Relaxed structures: P63/mmc Tm(0001) on Fddd TiSi2(001)

7 cells of Tm(0001) on 4 of TiSi2(001), with [5-4-10] along [110]; the film is strained by +1.8% and +1.2% in the plane and −1.1% along its normal. The learned potential PET-MAD placed the film on the substrate, for up to three pairs of terminations. DFT then relaxed up to 6 Å on each side of the interface, with the rest of the substrate held and the rest of the film rigid, and the same atoms of each slab alone.

The interface (Si48Ti24Tm35), relaxed in r2SCAN+rVV10:
107
Lattice="9.513 0 0 4.7149 8.2623 0 0 0 38.4" pbc="T T F"
Ti 7.11 4.13 6.929
Ti 11.866 4.13 6.929
Ti 9.467 8.261 6.929
Ti 14.224 8.261 6.929
Si 2.381 1.488 6.952
Si 7.138 1.488 6.952
Si 4.732 2.642 6.954
Si 9.489 2.642 6.954
Si 4.739 5.619 6.952
Si 9.495 5.619 6.952
Si 7.09 6.773 6.954
Si 11.846 6.773 6.954
Ti 2.377 -0.001 9.033
Ti 7.134 -0.001 9.033
Ti 4.735 4.131 9.033
Ti 9.491 4.131 9.033
Si 4.777 1.376 9.06
Si 9.534 1.376 9.06
Si 2.334 2.752 9.059
Si 7.091 2.752 9.059
Si 7.135 5.507 9.06
Si 11.891 5.507 9.06
Si 4.692 6.883 9.059
Si 9.448 6.883 9.059
Si 1.158 0.661 11.165
Si 5.915 0.661 11.165
Ti 3.556 2.065 11.168
Ti 8.313 2.065 11.168
Si 5.951 3.47 11.165
Si 10.708 3.47 11.165
Si 3.515 4.792 11.165
Si 8.272 4.792 11.165
Ti 5.913 6.197 11.168
Ti 10.67 6.197 11.168
Si 8.309 7.601 11.165
Si 13.065 7.601 11.165
Si 3.537 0.663 13.31
Si 8.251 0.687 13.255
Ti 1.19 2.055 13.278
Ti 5.913 2.075 13.291
Si 3.575 3.471 13.341
Si 8.335 3.467 13.28
Si 5.891 4.794 13.281
Si 10.656 4.789 13.338
Ti 8.311 6.188 13.29
Ti 13.037 6.207 13.277
Si 5.975 7.577 13.257
Si 10.684 7.602 13.309
Ti 9.51 0.003 15.261
Si 7.152 1.442 15.418
Si 9.49 2.815 15.358
Ti 7.116 4.136 15.42
Si 4.738 5.446 15.358
Si 7.071 6.827 15.42
Ti 4.755 0.006 15.475
Si 2.4 1.406 15.462
Si 4.699 2.683 15.484
Si 9.535 5.582 15.472
Si 11.826 6.861 15.456
Ti 2.358 4.134 15.568
Si 9.52 1.392 17.272
Si 4.748 6.869 17.268
Ti 7.271 0.079 17.491
Ti 4.66 4.082 17.542
Ti 9.547 4.179 17.526
Ti 7.007 8.18 17.504
Si 7.257 2.805 17.653
Si 6.956 5.451 17.674
Si 9.385 6.941 17.728
Si 4.844 1.273 17.801
Si 2.117 2.495 17.895
Si 12.116 5.798 17.867
Tm 9.213 1.891 19.898
Tm 4.996 6.418 19.902
Tm 3.129 0.883 20.127
Tm 5.88 2.862 20.09
Tm 8.363 5.443 20.105
Tm 10.973 7.545 20.05
Tm 11.806 4.177 20.213
Tm 4.399 4.562 22.848
Tm 13.137 8.121 22.757
Tm 5.05 1 22.884
Tm 1.639 2.198 22.91
Tm 7.798 3.394 22.879
Tm 10.462 5.766 22.924
Tm 7.023 6.946 22.866
Tm 3.027 0.641 25.584
Tm 9.137 1.821 25.584
Tm 5.733 3.002 25.584
Tm 11.843 4.182 25.584
Tm 8.439 5.362 25.584
Tm 5.036 6.542 25.584
Tm 11.145 7.723 25.584
Tm 5.063 1.034 28.45
Tm 1.66 2.214 28.45
Tm 7.769 3.394 28.45
Tm 4.366 4.575 28.45
Tm 10.475 5.755 28.45
Tm 7.072 6.935 28.45
Tm 13.181 8.116 28.45
Tm 3.014 0.649 31.201
Tm 9.123 1.829 31.201
Tm 5.72 3.01 31.201
Tm 11.829 4.19 31.201
Tm 8.426 5.37 31.201
Tm 5.022 6.551 31.201
Tm 11.132 7.731 31.201

The strained slab of P63/mmc Tm(0001) alone (Tm35), relaxed in r2SCAN+rVV10:
35
Lattice="9.513 0 0 4.7149 8.2623 0 0 0 25.6" pbc="T T F"
Tm 3.021 0.648 7.389
Tm 9.13 1.828 7.389
Tm 5.727 3.009 7.388
Tm 11.837 4.189 7.389
Tm 8.433 5.369 7.389
Tm 5.029 6.549 7.388
Tm 11.139 7.729 7.389
Tm 5.068 1.025 10.065
Tm 1.664 2.205 10.065
Tm 7.774 3.385 10.065
Tm 4.37 4.566 10.065
Tm 10.48 5.746 10.065
Tm 7.077 6.926 10.065
Tm 13.186 8.107 10.065
Tm 3.025 0.643 12.812
Tm 9.135 1.824 12.812
Tm 5.731 3.004 12.812
Tm 11.841 4.184 12.812
Tm 8.437 5.365 12.812
Tm 5.034 6.545 12.812
Tm 11.143 7.725 12.812
Tm 5.061 1.036 15.678
Tm 1.658 2.216 15.678
Tm 7.767 3.397 15.678
Tm 4.364 4.577 15.678
Tm 10.473 5.758 15.678
Tm 7.07 6.938 15.678
Tm 13.18 8.118 15.678
Tm 3.012 0.652 18.43
Tm 9.121 1.832 18.43
Tm 5.718 3.012 18.43
Tm 11.827 4.193 18.43
Tm 8.424 5.373 18.43
Tm 5.02 6.553 18.43
Tm 11.13 7.734 18.43
